Relaxed point defects in SbH3IK5 (P4mm)

Each is one defect in a periodic cell, named by the atoms that it adds and removes. Nearby atoms may have rearranged, and its site needn't be the most stable one. Unless it was free, the lattice is the bulk crystal's, which may come from another functional.

One interstitial K atom (H15I5K26Sb5, charge +1), relaxed in r2SCAN+rVV10:
51
Lattice="0 5.498 9.8043 10.996 -5.498 0 5.498 10.996 0" pbc="T T T"
K 8.199 8.082 0.071
H 10.896 0.048 1.601
H 5.505 5.491 1.643
H 5.57 -0.06 1.651
H 11.047 5.387 1.669
H 5.418 10.958 1.656
K 10.886 -2.754 2.358
H 2.728 2.728 2.428
K 5.567 2.721 2.36
K 2.719 5.587 2.356
K 8.22 10.871 2.355
H 8.262 2.672 2.624
H 13.723 2.773 2.608
K 10.955 8.195 2.645
H 13.69 8.238 2.627
K 8.223 -0.047 2.726
K 10.989 2.703 2.689
K 8.22 5.415 2.671
K 13.735 5.501 2.69
K 5.45 8.22 2.684
H 8.191 8.161 2.656
K 2.701 2.713 4.898
I 11.148 -0.193 4.979
I 5.284 0.154 4.965
I 5.285 5.288 4.973
I 10.983 5.454 4.978
I 5.65 11.141 4.973
K 8.214 -0.007 7.136
H 8.249 2.698 7.145
H 8.21 8.164 7.15
K 10.953 8.24 7.142
H 2.751 8.253 7.122
H 13.68 8.262 7.137
K 10.98 2.704 7.185
K 8.209 5.439 7.167
K 13.743 5.514 7.177
K 5.491 8.204 7.159
K 5.555 2.705 7.428
K 8.213 10.834 7.422
K 5.365 13.723 7.441
H 8.218 13.704 7.359
K 2.729 5.542 7.452
Sb 10.944 -0.019 9.715
Sb 5.495 5.46 9.712
Sb 10.978 5.475 9.659
K 2.726 8.309 9.71
Sb 5.46 10.953 9.704
Sb 10.953 10.964 9.733
K 8.202 2.727 9.789
K 8.331 8.093 9.787
K 13.609 8.342 9.782

One interstitial Sb atom (H15I5K25Sb6, charge +1), loosely relaxed in r2SCAN+rVV10:
51
Lattice="0 5.498 9.8043 10.996 -5.498 0 5.498 10.996 0" pbc="T T T"
K 8.109 2.818 0.038
K 13.709 2.766 0.044
K 8.368 -2.718 0.087
Sb 5.253 0.105 0.054
Sb 0.325 0.24 0.063
K 8.316 8.061 0.113
K 2.577 3.447 0.208
Sb 2.803 0.206 1.534
H 11.086 0.021 1.61
H 5.369 5.593 1.659
H 10.911 5.626 1.654
K 10.963 8.342 2.532
K 5.594 8.432 2.473
H 8.121 2.67 2.634
K 10.927 2.881 2.57
H 13.77 3.064 2.622
H 8.261 7.687 2.648
K 8.209 0.051 2.747
K 8.101 5.24 2.683
H 13.765 8.345 2.681
K 13.731 5.667 2.794
K 11.2 -2.704 2.915
K 5.084 2.725 2.856
H 2.641 3.583 2.856
K 2.777 6.013 3.01
K 8.236 9.085 4.641
I 10.931 0.215 4.982
I 10.882 5.736 4.992
I 5.571 5.783 5.008
I 5.467 11.032 5.111
I 11.019 11.009 5.104
K 5.474 2.894 7.134
K 10.996 2.927 7.14
K 8.28 0.149 7.21
K 2.732 5.643 7.201
K 8.191 5.584 7.243
K 13.675 5.671 7.182
H 8.176 8.389 7.182
H 13.806 8.424 7.247
K 5.544 13.903 7.18
H 2.757 2.892 7.29
H 8.223 2.886 7.272
H 2.662 8.42 7.334
K 5.304 8.362 7.357
K 11.049 8.367 7.39
K 8.249 11.205 7.438
Sb 10.773 5.654 9.705
Sb 5.469 11.117 9.722
Sb 11.147 11.093 9.729
H 5.564 3.866 9.755
H 5.486 15.002 9.766

One interstitial Sb atom (H15I5K25Sb6, charge +3), relaxed in r2SCAN+rVV10:
51
Lattice="0 5.498 9.8043 10.996 -5.498 0 5.498 10.996 0" pbc="T T T"
K 8.525 -2.974 0.001
K 13.637 2.804 0.002
K 8.302 2.938 0.025
Sb 0.564 0.207 0.06
Sb 4.774 0.236 0.085
H 15.866 5.466 1.305
H 5.94 0.105 1.359
H 11.252 -0.183 1.6
H 10.984 5.568 1.606
H 5.542 5.692 1.719
Sb 2.667 0.234 2.003
H 2.648 2.024 2.348
H 8.228 8.042 2.398
K 11.02 8.351 2.371
K 8.229 5.429 2.523
K 5.489 8.416 2.477
H 8.177 2.725 2.61
K 10.932 2.839 2.6
H 13.721 2.948 2.621
H 13.744 8.273 2.583
K 8.332 0.025 2.722
K 5.517 2.826 2.723
K 2.821 5.861 2.763
K 10.896 -2.757 2.852
K 13.547 5.575 2.968
K 8.25 8.66 4.776
I 11.043 0.066 4.928
I 10.893 10.985 4.909
I 5.644 5.746 4.983
I 10.742 5.817 4.977
I 5.507 10.972 5.03
K 8.183 0.069 6.948
K 10.984 2.922 7.003
K 2.78 5.597 6.951
K 5.499 2.791 7.124
H 2.761 2.893 7.101
K 13.657 5.664 7.126
H 8.236 2.785 7.222
H 2.661 8.317 7.226
H 13.811 8.383 7.195
K 5.515 13.802 7.194
K 8.205 5.472 7.342
H 8.159 8.273 7.297
K 8.23 11.168 7.305
K 5.336 8.392 7.384
K 11.073 8.358 7.37
Sb 10.8 5.594 9.736
Sb 11.128 11.114 9.669
K 8.242 13.564 9.721
K 2.539 8.804 9.777
Sb 5.395 11.093 9.784

One interstitial Sb atom (H15I5K25Sb6, charge -1), loosely relaxed in r2SCAN+rVV10:
51
Lattice="0 5.498 9.8043 10.996 -5.498 0 5.498 10.996 0" pbc="T T T"
Sb 10.901 -0.006 0.004
K 8.361 -2.813 0.124
K 13.64 2.548 0.138
K 8.02 2.647 0.129
H 5.325 0.128 1.64
H 5.268 5.195 1.6
H 11.182 -0.251 1.702
H 11.012 5.407 1.734
H 5.536 11.134 1.688
H 2.772 2.777 2.339
K 8.202 5.514 2.503
K 5.489 8.253 2.53
H 8.236 8.29 2.524
K 8.186 -0.074 2.622
K 10.887 2.7 2.647
K 10.962 8.196 2.551
H 13.674 2.633 2.739
H 8.094 2.733 2.72
K 13.715 5.406 2.678
H 13.774 8.146 2.72
K 8.235 11.087 2.905
K 11.11 -2.79 3.02
K 5.328 2.694 3.143
K 2.713 5.34 3.099
I 10.661 0.209 5.049
I 10.906 5.473 4.98
I 5.794 5.761 4.979
I 11.209 10.632 5.044
I 5.308 10.769 5.047
H 3.78 3.738 5.391
Sb 2.58 2.555 5.748
H 2.674 8.282 7.144
K 13.644 5.448 7.227
K 2.681 5.67 7.19
K 5.65 2.672 7.283
H 8.255 2.714 7.307
K 10.941 2.78 7.287
K 8.253 5.428 7.343
H 8.232 8.067 7.321
K 5.447 8.219 7.312
H 13.582 8.174 7.323
K 8.293 10.658 7.323
K 5.168 13.76 7.308
K 10.946 8.113 7.371
K 13.678 10.944 7.428
Sb 5.46 5.413 9.719
K 2.741 8.29 9.737
Sb 5.478 11.012 9.701
K 8.19 13.813 9.656
Sb 10.956 10.93 9.796
Sb 16.462 10.965 9.757

One interstitial Sb atom (H15I5K25Sb6, charge -3), loosely relaxed in r2SCAN+rVV10:
51
Lattice="0 5.498 9.8043 10.996 -5.498 0 5.498 10.996 0" pbc="T T T"
K 8.231 7.995 0.04
K 2.528 3.005 0.194
H 10.855 5.23 1.478
H 4.886 5.435 1.52
H 5.769 -0.083 1.586
H 5.465 11.017 1.755
K 13.699 5.444 2.335
K 8.232 10.667 2.342
K 10.929 2.529 2.411
K 5.407 8.169 2.449
H 13.584 8.174 2.443
K 10.678 -2.417 2.494
K 8.393 0.056 2.483
K 5.594 2.673 2.483
H 8.211 2.776 2.492
H 13.709 2.756 2.517
K 11 8.159 2.49
K 8.203 5.399 2.557
H 8.254 8.061 2.626
H 10.788 0.093 2.919
K 2.284 5.678 3.171
Sb 2.564 2.408 4.073
H 3.758 3.562 4.517
I 10.998 5.388 4.651
I 5.22 10.665 4.878
I 11.377 10.715 4.879
I 5.616 5.774 4.964
I 10.962 0.119 5.77
K 8.316 11.048 6.732
K 5.36 2.715 6.781
H 8.067 2.753 7.031
H 8.187 8.345 7.011
K 5.643 13.536 6.951
K 13.621 5.407 7.089
K 8.314 5.535 7.077
K 11.029 8.11 7.071
H 13.83 8.144 7.091
K 10.959 2.935 7.303
H 2.764 8.176 7.341
K 2.8 5.433 7.443
K 5.444 8.254 7.357
K 13.694 10.901 7.442
H 8.326 13.717 7.47
Sb 10.917 5.566 9.432
K 8.195 2.921 9.638
K 8.376 8.221 9.64
Sb 10.935 11.008 9.565
Sb 5.462 5.475 9.676
K 13.693 7.864 9.71
Sb 5.564 10.915 9.705
Sb 16.474 10.959 9.803

One interstitial Sb atom (H15I5K25Sb6, charge +2, atomic moments summing to 0.5 μB), relaxed in r2SCAN+rVV10:
51
Lattice="0 5.498 9.8043 10.996 -5.498 0 5.498 10.996 0" pbc="T T T"
Sb 0.405 0.235 0.019
K 13.669 2.856 0.017
H 15.617 5.429 1.17
H 5.906 0.085 1.503
H 11.204 -0.201 1.629
H 10.951 5.594 1.63
H 5.51 5.653 1.724
Sb 2.542 0.232 1.894
H 2.572 1.98 2.31
K 11.004 8.385 2.4
K 8.202 5.378 2.513
H 8.229 7.935 2.454
K 5.489 8.446 2.472
K 5.489 2.704 2.63
H 8.18 2.695 2.588
K 10.922 2.836 2.563
H 13.715 2.944 2.628
H 13.748 8.268 2.614
K 8.352 0.004 2.69
K 2.809 5.842 2.716
K 10.896 -2.835 2.869
K 13.539 5.581 2.958
K 8.197 8.907 4.713
I 11.09 0.043 4.932
I 5.572 5.705 4.953
I 10.765 5.807 4.976
I 10.943 11.012 4.957
I 5.387 10.998 5.147
K 8.246 0.089 7.006
K 10.991 2.916 7.019
K 2.803 5.604 7.114
K 5.546 2.821 7.151
H 8.289 2.775 7.177
H 2.776 2.902 7.164
K 13.627 5.676 7.205
H 2.675 8.325 7.203
H 8.217 8.357 7.21
H 13.802 8.401 7.218
K 8.214 5.5 7.282
K 5.527 13.831 7.256
K 5.371 8.363 7.366
K 11.054 8.373 7.369
K 8.233 11.201 7.412
Sb 5.401 5.598 9.654
Sb 10.899 5.592 9.737
K 2.616 8.701 9.747
Sb 11.112 11.089 9.696
K 8.386 2.714 9.801
K 8.2 8.281 9.792
Sb 5.402 11.098 9.786
K 8.343 13.739 9.779

One interstitial H atom (H16I5K25Sb5, charge -3), loosely relaxed in r2SCAN+rVV10:
51
Lattice="0 5.498 9.8043 10.996 -5.498 0 5.498 10.996 0" pbc="T T T"
H 5.384 -0.649 1.224
H 5.734 5.614 1.515
H 11.065 0.142 1.618
K 8.306 0.049 2.276
K 5.58 8.4 2.346
K 11.024 -2.739 2.44
K 2.786 0.043 2.422
H 13.825 2.732 2.401
K 5.609 2.867 2.383
K 2.811 5.599 2.358
H 8.294 -2.653 2.513
H 8.302 2.793 2.466
H 2.87 2.859 2.547
K 11.081 2.966 2.497
K 13.624 5.532 2.55
K 8.575 5.56 2.457
H 8.341 8.304 2.509
K 11.084 7.932 2.607
H 11.078 5.432 2.796
I 5.592 0.029 4.532
I 11.088 0.1 4.747
H 14.411 4.127 4.794
I 5.569 5.653 4.772
I 5.726 11.197 4.941
H 13.768 3.739 4.953
I 11.117 5.501 5.64
K 8.298 0.088 6.948
K 5.583 2.798 6.932
H 8.329 2.836 6.997
H 2.819 2.868 6.965
H 8.248 8.288 7.029
H 13.892 8.306 7.009
K 8.45 11.115 7.032
K 2.76 5.546 7.127
K 5.574 8.319 7.137
K 11.096 8.483 7.088
H 2.877 8.261 7.188
K 5.602 13.97 7.238
K 11.053 2.624 7.32
K 8.249 5.527 7.255
K 13.938 5.595 7.332
Sb 11.064 11.171 9.298
Sb 5.573 5.709 9.537
K 8.531 8.505 9.641
K 13.745 8.675 9.641
Sb 5.63 11.052 9.581
K 8.493 13.798 9.643
K 8.23 2.513 9.659
Sb 11.082 5.581 9.667
K 2.712 8.189 9.746
Sb 0.103 5.545 9.759

One interstitial I atom (H15I6K25Sb5, charge +1), loosely relaxed in r2SCAN+rVV10:
51
Lattice="0 5.498 9.8043 10.996 -5.498 0 5.498 10.996 0" pbc="T T T"
K 8.246 -2.785 0.006
Sb 11.032 -0.079 0.022
K 8.323 2.708 0.002
K 13.688 2.76 0.017
K 2.737 2.718 0.07
H 5.328 -0.132 1.648
H 5.646 5.543 1.65
H 10.907 5.551 1.573
H 5.515 10.84 1.664
H 10.952 0.032 1.759
K 8.236 -0.042 2.618
K 5.661 2.722 2.612
H 8.274 2.73 2.621
H 13.723 2.757 2.632
K 13.697 5.452 2.636
K 5.485 8.202 2.606
H 8.256 8.172 2.555
K 11.009 8.188 2.621
H 13.698 8.195 2.627
K 10.819 -2.813 2.68
K 10.969 2.759 2.676
K 8.289 5.487 2.656
K 2.742 5.632 2.653
K 8.221 10.768 2.706
H 2.703 2.657 2.914
I 2.725 2.725 4.884
I 10.907 0.067 5.022
I 11.007 5.465 4.987
I 5.603 5.571 5
I 5.365 10.851 5.008
I 11.105 10.866 4.995
H 2.829 2.761 6.828
H 8.301 2.748 7.196
K 5.697 2.75 7.174
K 2.75 5.647 7.197
H 8.26 8.178 7.182
K 11.024 8.169 7.224
H 13.719 8.205 7.203
K 8.239 10.791 7.167
K 5.337 13.7 7.205
K 8.258 -0.021 7.27
K 10.979 2.763 7.279
K 8.302 5.487 7.265
K 13.697 5.455 7.293
K 5.496 8.218 7.304
H 2.728 8.26 7.274
Sb 10.973 10.992 9.632
Sb 0.05 5.479 9.726
Sb 5.466 5.489 9.716
Sb 5.475 10.951 9.72
K 8.27 13.688 9.757

One interstitial I atom (H15I6K25Sb5, charge -1), loosely relaxed in r2SCAN+rVV10:
51
Lattice="0 5.498 9.8043 10.996 -5.498 0 5.498 10.996 0" pbc="T T T"
Sb 10.947 5.465 0.044
K 8.167 -2.779 0.065
Sb 5.394 -0.169 0.062
K 13.716 2.655 0.053
K 8.202 2.789 0.059
K 8.076 8.268 0.427
H 6.385 0.994 0.906
H 10.972 -0.119 1.654
H 5.477 5.447 1.658
H 5.526 10.993 1.7
H 11.033 5.357 1.783
H 2.689 2.729 2.006
K 2.681 5.318 2.615
K 11.034 -2.813 2.652
K 8.186 -0.067 2.679
H 13.663 2.637 2.656
K 5.317 2.7 2.703
H 8.163 2.709 2.678
K 10.941 2.668 2.665
K 8.229 5.439 2.696
K 13.699 5.433 2.666
K 10.958 8.193 2.741
H 13.738 8.169 2.69
K 5.376 8.204 2.751
K 8.208 11.049 2.789
H 8.173 8.211 2.948
I 5.591 5.539 4.94
I 10.778 0.079 5.025
I 2.62 2.663 5.008
I 10.935 5.451 5.052
I 5.278 10.826 5.052
I 11.107 10.83 5.076
H 2.688 8.183 6.989
K 2.755 5.381 7.111
H 8.219 2.707 7.241
K 5.485 2.753 7.207
K 5.495 8.164 7.231
H 13.736 8.189 7.242
K 10.924 2.706 7.27
K 13.674 5.436 7.292
K 8.164 5.467 7.297
K 10.956 8.204 7.32
H 8.232 8.272 7.255
K 5.538 13.72 7.287
K 13.7 10.94 7.364
K 8.262 11.131 7.353
H 8.552 13.922 7.991
K 2.728 8.007 9.513
Sb 10.88 5.483 9.72
Sb 5.448 10.932 9.717
Sb 16.392 10.923 9.763

One interstitial I atom (H15I6K25Sb5, charge -3), loosely relaxed in r2SCAN+rVV10:
51
Lattice="0 5.498 9.8043 10.996 -5.498 0 5.498 10.996 0" pbc="T T T"
K 7.963 -2.501 0.013
K 13.768 2.658 0.009
Sb 11.024 5.452 0.044
K 8.687 8.577 0.275
H 5.3 5.046 1.45
H 10.822 -0.13 1.599
H 5.845 11.007 1.596
H 2.601 2.776 1.796
H 11.014 5.525 1.803
K 8.234 5.481 2.338
K 5.328 2.489 2.448
K 5.513 8.246 2.434
K 11.038 -2.763 2.472
K 10.932 2.697 2.544
H 8.207 2.769 2.54
K 2.704 5.311 2.481
K 13.7 5.518 2.529
K 2.857 0.143 2.616
H 13.715 2.677 2.59
K 7.851 0.037 2.748
H 13.721 8.252 2.658
H 8.212 8.24 2.773
H 5.313 -0.007 2.89
K 10.953 8.475 3.06
I 5.654 5.537 4.577
I 2.706 2.728 4.833
I 10.73 0.111 4.935
I 5.319 10.885 4.876
I 11.005 5.465 4.998
I 11.173 10.811 5.754
H 2.635 8.222 6.808
K 5.554 8.122 6.898
K 2.773 5.347 7.029
K 8.15 5.446 7.037
K 5.385 2.856 7.123
H 8.302 8.254 7.079
H 8.272 2.701 7.192
K 13.756 5.427 7.189
H 13.81 8.157 7.229
K 5.613 13.72 7.216
K 10.944 2.729 7.273
K 8.206 11.072 7.327
K 10.968 8.081 7.46
K 13.864 11.003 7.517
H 8.123 13.631 7.872
Sb 5.534 5.578 9.326
K 2.992 8.003 9.331
Sb 5.477 11.022 9.594
Sb 10.938 -0.02 9.713
Sb 10.962 5.476 9.675
K 8.022 8.06 9.701

K in place of one Sb atom (H15I5K26Sb4, charge +2), relaxed in r2SCAN+rVV10:
50
Lattice="0 5.498 9.8043 10.996 -5.498 0 5.498 10.996 0" pbc="T T T"
K 8.549 2.514 0.046
K 8.264 -2.763 0.069
K 2.537 2.456 0.096
K 13.452 2.965 0.094
K 8.464 8.532 0.109
H 10.986 0.126 1.624
H 11.019 5.426 1.633
H 5.467 5.521 1.619
H 5.429 0.007 1.655
H 5.588 11.009 1.686
K 8.263 0.01 2.631
H 8.257 2.754 2.606
K 10.999 -2.696 2.695
H 2.725 2.706 2.711
K 5.525 2.775 2.713
K 10.973 2.817 2.749
H 13.732 2.774 2.701
K 2.82 5.49 2.75
K 8.128 5.498 2.733
K 13.786 5.498 2.712
K 11.005 8.224 2.67
H 13.774 8.228 2.693
H 8.226 8.274 2.711
K 5.471 8.169 2.802
K 8.251 10.987 2.823
I 5.681 -0.02 4.945
I 10.997 0.176 4.94
I 10.838 5.527 4.943
I 5.475 5.309 5.1
I 5.488 10.997 5.205
K 13.483 5.467 6.935
K 8.515 11.011 6.918
K 5.459 14.019 6.897
K 5.506 8.012 6.987
K 2.729 5.486 7.233
K 11.011 8.245 7.181
K 8.253 0.032 7.274
K 5.538 2.725 7.32
H 8.261 2.736 7.27
K 10.97 2.749 7.275
K 8.258 5.455 7.282
H 13.885 8.085 7.34
H 2.87 8.354 7.33
H 8.128 8.407 7.304
H 8.029 13.571 7.38
K 5.556 11.157 8.998
Sb 11.229 5.424 9.713
Sb 5.547 5.689 9.729
Sb 10.767 11.048 9.716
Sb 5.437 16.247 9.766

K in place of one H atom (H14I5K26Sb5, charge +2), relaxed in r2SCAN+rVV10:
50
Lattice="0 5.498 9.8043 10.996 -5.498 0 5.498 10.996 0" pbc="T T T"
K 8.315 -2.741 0.047
K 2.747 2.94 0.023
K 8.364 2.563 0.052
K 13.544 2.869 0.05
K 8.232 8.112 0.096
H 5.495 -0.141 1.63
H 10.876 5.592 1.613
H 5.657 5.653 1.633
H 10.948 0.045 1.714
H 5.513 10.887 1.65
K 10.919 -2.757 2.446
K 5.597 2.742 2.365
K 2.776 5.649 2.438
K 8.249 10.911 2.382
H 2.765 2.762 2.609
H 8.269 2.688 2.685
H 13.745 2.818 2.676
K 8.243 5.434 2.734
K 13.737 5.533 2.696
H 8.216 8.197 2.659
K 10.985 8.238 2.695
K 5.476 8.267 2.736
H 13.722 8.259 2.681
K 8.233 -0.034 2.776
K 10.994 2.734 2.77
I 5.261 0.227 5.044
I 11.014 5.496 4.984
I 11.249 -0.237 5.1
K 2.761 2.747 5.094
I 5.26 5.268 5.066
I 5.734 11.233 5.066
K 8.248 0.014 7.18
H 8.401 2.714 7.197
K 11.036 2.775 7.233
K 8.28 5.45 7.2
K 13.733 5.565 7.211
H 8.219 8.077 7.203
K 5.518 8.236 7.214
K 10.956 8.229 7.176
H 13.59 8.303 7.202
H 2.796 8.402 7.218
K 5.857 2.742 7.428
K 8.238 10.605 7.432
K 2.756 5.848 7.491
K 5.131 13.747 7.477
Sb 11.004 -0.007 9.708
Sb 5.494 5.464 9.689
Sb 5.513 11.009 9.702
Sb 10.957 11.022 9.675
Sb 11.007 5.498 9.768

K in place of one H atom (H14I5K26Sb5, charge -2), relaxed in r2SCAN+rVV10:
50
Lattice="0 5.498 9.8043 10.996 -5.498 0 5.498 10.996 0" pbc="T T T"
K 8.261 8.135 0.025
H 10.938 5.334 1.511
H 5.774 -0.087 1.574
H 5.448 5.481 1.638
H 5.454 11.059 1.71
K 10.801 -2.378 2.346
K 5.645 2.697 2.286
K 13.77 5.56 2.414
K 2.371 5.721 2.393
K 8.216 10.86 2.373
K 10.968 2.599 2.543
H 8.282 2.788 2.518
H 13.733 2.893 2.514
K 8.218 5.438 2.528
K 11.016 8.248 2.463
H 13.642 8.269 2.497
H 8.241 8.14 2.601
K 5.426 8.237 2.591
K 8.407 0.047 2.677
H 10.865 0.139 2.891
I 11.026 5.463 4.614
K 2.617 2.93 4.809
I 11.031 10.986 4.938
I 5.431 5.509 5.002
I 5.547 10.988 5.03
I 11.177 -0.18 5.721
H 8.242 2.702 7.017
K 8.358 5.505 7.001
K 13.659 5.475 7.042
K 11.017 8.13 6.97
H 8.221 8.252 7.042
K 11.034 2.864 7.112
H 13.752 8.238 7.069
H 2.844 8.238 7.156
K 8.23 -0.027 7.281
K 5.608 2.735 7.25
K 5.52 8.245 7.283
K 8.306 10.868 7.272
H 8.326 13.639 7.32
K 5.385 13.586 7.502
K 2.853 5.606 7.596
Sb 10.994 5.549 9.332
Sb 5.594 5.424 9.648
Sb 11 11.034 9.593
K 8.398 2.952 9.658
K 8.505 8.035 9.681
K 13.491 8.175 9.686
Sb 5.568 10.976 9.706
K 2.576 8.515 9.773
Sb 16.468 10.942 9.757

K in place of one H atom (H14I5K26Sb5, charge +1, atomic moments summing to 0.5 μB), loosely relaxed in r2SCAN+rVV10:
50
Lattice="0 5.498 9.8043 10.996 -5.498 0 5.498 10.996 0" pbc="T T T"
K 8.277 -2.74 0.04
K 8.357 2.599 0.044
K 13.6 2.862 0.04
K 8.234 8.137 0.006
H 5.61 -0.027 1.692
H 10.939 0.051 1.678
H 11.025 5.443 1.708
H 5.542 5.55 1.688
H 5.411 10.999 1.7
K 10.918 -2.739 2.45
K 5.603 2.748 2.414
K 2.76 5.629 2.445
K 8.249 10.904 2.389
H 2.758 2.765 2.555
H 8.223 8.205 2.642
H 8.281 2.706 2.674
H 13.742 2.8 2.664
K 8.241 5.46 2.678
K 13.735 5.523 2.712
K 10.981 8.238 2.651
K 5.485 8.262 2.693
H 13.725 8.26 2.672
K 8.244 -0.021 2.775
K 10.998 2.74 2.754
I 11.164 -0.147 5.024
I 5.332 0.14 5.005
I 5.353 5.352 5.015
I 11.002 5.496 5.013
I 5.649 11.153 5.006
K 2.757 2.739 5.089
K 8.248 0.014 7.199
H 8.342 2.722 7.2
K 11.023 2.752 7.244
K 8.245 5.46 7.204
K 13.751 5.554 7.221
H 8.234 8.132 7.208
K 5.516 8.236 7.217
K 10.969 8.252 7.194
H 13.645 8.291 7.202
H 2.779 8.351 7.198
K 5.713 2.733 7.449
K 8.232 10.748 7.449
K 2.76 5.707 7.484
K 5.277 13.752 7.471
Sb 11.006 5.494 9.735
Sb 10.98 0.009 9.761
Sb 5.511 5.478 9.756
K 2.749 8.389 9.791
Sb 5.483 10.985 9.752
Sb 10.976 10.995 9.77

K in place of one H atom (H14I5K26Sb5, charge -1, atomic moments summing to 0.5 μB), loosely relaxed in r2SCAN+rVV10:
50
Lattice="0 5.498 9.8043 10.996 -5.498 0 5.498 10.996 0" pbc="T T T"
K 8.246 8.117 0.03
H 11.003 5.309 1.515
H 5.841 -0.066 1.609
H 5.421 5.465 1.666
H 5.469 11.095 1.749
K 5.659 2.713 2.291
K 10.796 -2.395 2.352
K 13.759 5.559 2.4
K 2.388 5.733 2.397
K 8.231 10.837 2.377
H 8.264 2.766 2.504
H 13.732 2.879 2.512
K 8.238 5.429 2.5
K 11.017 8.24 2.465
H 13.653 8.283 2.506
K 10.956 2.587 2.557
K 5.417 8.229 2.592
H 8.22 8.152 2.606
K 8.43 0.044 2.706
H 10.903 0.106 2.898
I 11.021 5.465 4.61
K 2.624 2.872 4.827
I 5.348 0.159 4.906
I 5.31 5.356 4.946
I 5.657 11.154 4.999
I 11.248 -0.254 5.714
K 10.998 8.157 6.937
H 8.248 2.7 7.013
K 8.347 5.478 6.959
K 13.674 5.506 6.99
H 8.209 8.22 7.018
K 11.042 2.843 7.069
H 2.881 8.252 7.119
H 13.732 8.281 7.056
K 8.244 -0.008 7.246
K 5.538 8.241 7.201
K 5.625 2.741 7.344
H 8.351 13.63 7.313
K 8.274 10.835 7.359
K 2.867 5.614 7.627
K 5.355 13.605 7.597
Sb 11.014 5.519 9.319
Sb 10.99 11.036 9.601
K 8.411 2.968 9.659
Sb 5.545 5.469 9.698
K 8.504 7.98 9.668
K 13.433 8.187 9.679
K 2.593 8.532 9.721
Sb 5.527 10.933 9.732
Sb 5.502 16.477 9.798

K in place of one H atom (H14I5K26Sb5, charge -3, atomic moments summing to 1.3 μB), loosely relaxed in r2SCAN+rVV10:
50
Lattice="0 5.498 9.8043 10.996 -5.498 0 5.498 10.996 0" pbc="T T T"
K 8.233 8.027 0.006
H 11.054 5.505 1.547
H 5.458 11.133 1.581
H 4.96 5.465 1.89
H 5.32 0.079 2.107
K 5.547 2.805 2.138
K 8.236 10.847 2.235
K 10.865 2.757 2.326
K 13.795 5.571 2.324
K 10.727 -2.127 2.533
H 8.168 2.846 2.475
H 13.69 2.91 2.494
K 8.03 5.435 2.491
K 2.284 5.785 2.533
K 5.382 8.067 2.503
H 13.659 8.272 2.542
K 10.994 8.372 2.471
H 8.191 8.146 2.599
K 7.977 0.14 2.756
H 10.444 0.42 2.986
I 11.045 5.501 4.593
I 5.698 11.154 4.732
K 2.924 2.681 4.82
I 5.407 5.275 5.037
I 10.925 11.115 5.27
I 11.548 -0.391 5.587
K 8.391 5.428 6.937
K 13.834 5.464 6.934
H 8.374 2.658 7.03
K 11.134 2.773 6.997
K 11.057 8.107 7.031
H 2.888 8.208 7.042
H 8.296 8.15 6.996
H 13.799 8.276 6.984
K 8.391 -0.021 7.221
K 5.576 8.191 7.232
H 8.415 13.585 7.316
K 8.244 10.772 7.4
K 5.7 2.774 7.502
K 5.463 13.512 7.461
K 3.035 5.567 7.662
Sb 11.128 5.467 9.306
K 13.63 8.055 9.638
Sb 5.501 10.935 9.61
Sb 11.031 10.965 9.612
K 8.499 3.05 9.687
Sb 0.042 5.436 9.655
K 8.421 7.844 9.666
K 2.668 8.589 9.697
Sb 5.68 5.455 9.766

K in place of one I atom (H15I4K26Sb5, charge +2), loosely relaxed in r2SCAN+rVV10:
50
Lattice="0 5.498 9.8043 10.996 -5.498 0 5.498 10.996 0" pbc="T T T"
Sb 10.908 -5.413 0.048
K 8.234 -2.704 0.03
K 2.602 2.938 0.034
K 8.378 2.513 0.099
K 13.571 2.794 0.088
H 6.475 4.456 0.177
H 5.486 -0.013 1.695
H 10.852 0.212 1.68
H 10.919 5.456 1.713
H 5.443 11.14 1.819
K 8.114 5.464 2.335
K 2.771 0.209 2.358
K 5.361 8.265 2.385
K 11.033 8.302 2.424
K 13.597 5.572 2.546
H 8.134 8.422 2.524
K 10.927 -2.536 2.56
H 8.148 2.784 2.673
H 2.66 2.851 2.688
K 5.417 2.862 2.659
H 13.673 2.866 2.727
H 13.722 8.284 2.692
K 10.907 2.815 2.843
K 2.696 5.587 2.789
K 8.12 0.042 2.856
I 10.821 5.685 5.005
I 5.639 5.796 4.996
K 8.372 8.108 4.955
I 10.676 10.872 5.036
I 10.921 0.041 5.056
K 5.433 2.813 7.146
H 8.17 2.739 7.205
K 10.925 2.795 7.245
H 2.691 2.86 7.166
K 2.732 5.63 7.196
K 13.626 5.568 7.206
H 2.67 8.361 7.178
K 8.151 0.036 7.281
H 13.752 8.272 7.268
K 5.459 13.917 7.346
K 8.185 5.399 7.421
K 11.052 8.318 7.44
H 8.09 8.388 7.381
K 5.352 8.319 7.59
K 8.162 11.148 7.588
Sb 5.27 11.181 9.74
Sb 10.981 5.537 9.755
Sb 5.471 5.582 9.759
Sb 10.905 11.064 9.776
K 8.233 13.971 9.772

K in place of one I atom (H15I4K26Sb5, charge +1, atomic moments summing to 0.3 μB), loosely relaxed in r2SCAN+rVV10:
50
Lattice="0 5.498 9.8043 10.996 -5.498 0 5.498 10.996 0" pbc="T T T"
K 8.274 -2.74 0.034
K 2.612 2.938 0.041
Sb 5.279 5.712 0.029
K 8.37 2.538 0.119
K 13.637 2.793 0.069
H 6.441 4.428 0.155
H 5.455 0.044 1.705
H 10.849 0.152 1.701
H 10.979 5.499 1.689
H 5.437 11.11 1.74
K 8.112 5.496 2.353
K 11.012 8.3 2.38
K 2.684 0.198 2.471
H 8.223 8.332 2.491
K 5.346 8.37 2.549
K 10.942 -2.661 2.693
H 8.158 2.782 2.691
H 13.627 2.847 2.691
H 2.689 2.87 2.673
K 5.417 2.87 2.666
K 13.696 5.568 2.688
H 13.702 8.297 2.666
K 8.134 0.026 2.824
K 10.916 2.84 2.804
K 2.692 5.592 2.776
I 10.918 0.071 5.042
I 5.616 5.737 5.035
I 10.759 5.732 5.009
K 8.228 8.272 4.957
I 10.755 10.879 5.048
K 13.753 5.564 7.069
K 5.435 2.802 7.193
H 8.173 2.752 7.211
K 10.922 2.825 7.249
H 2.713 2.877 7.176
K 2.716 5.623 7.235
H 2.644 8.348 7.198
H 13.733 8.279 7.244
K 5.461 13.782 7.177
K 8.169 0.031 7.274
K 8.172 5.428 7.444
H 8.17 8.31 7.424
K 11.05 8.295 7.45
K 5.35 8.416 7.506
K 8.08 11.146 7.485
Sb 10.896 11.049 9.748
Sb 10.905 0.06 9.776
Sb 10.995 5.524 9.77
Sb 5.447 5.609 9.766
K 8.149 13.957 9.765
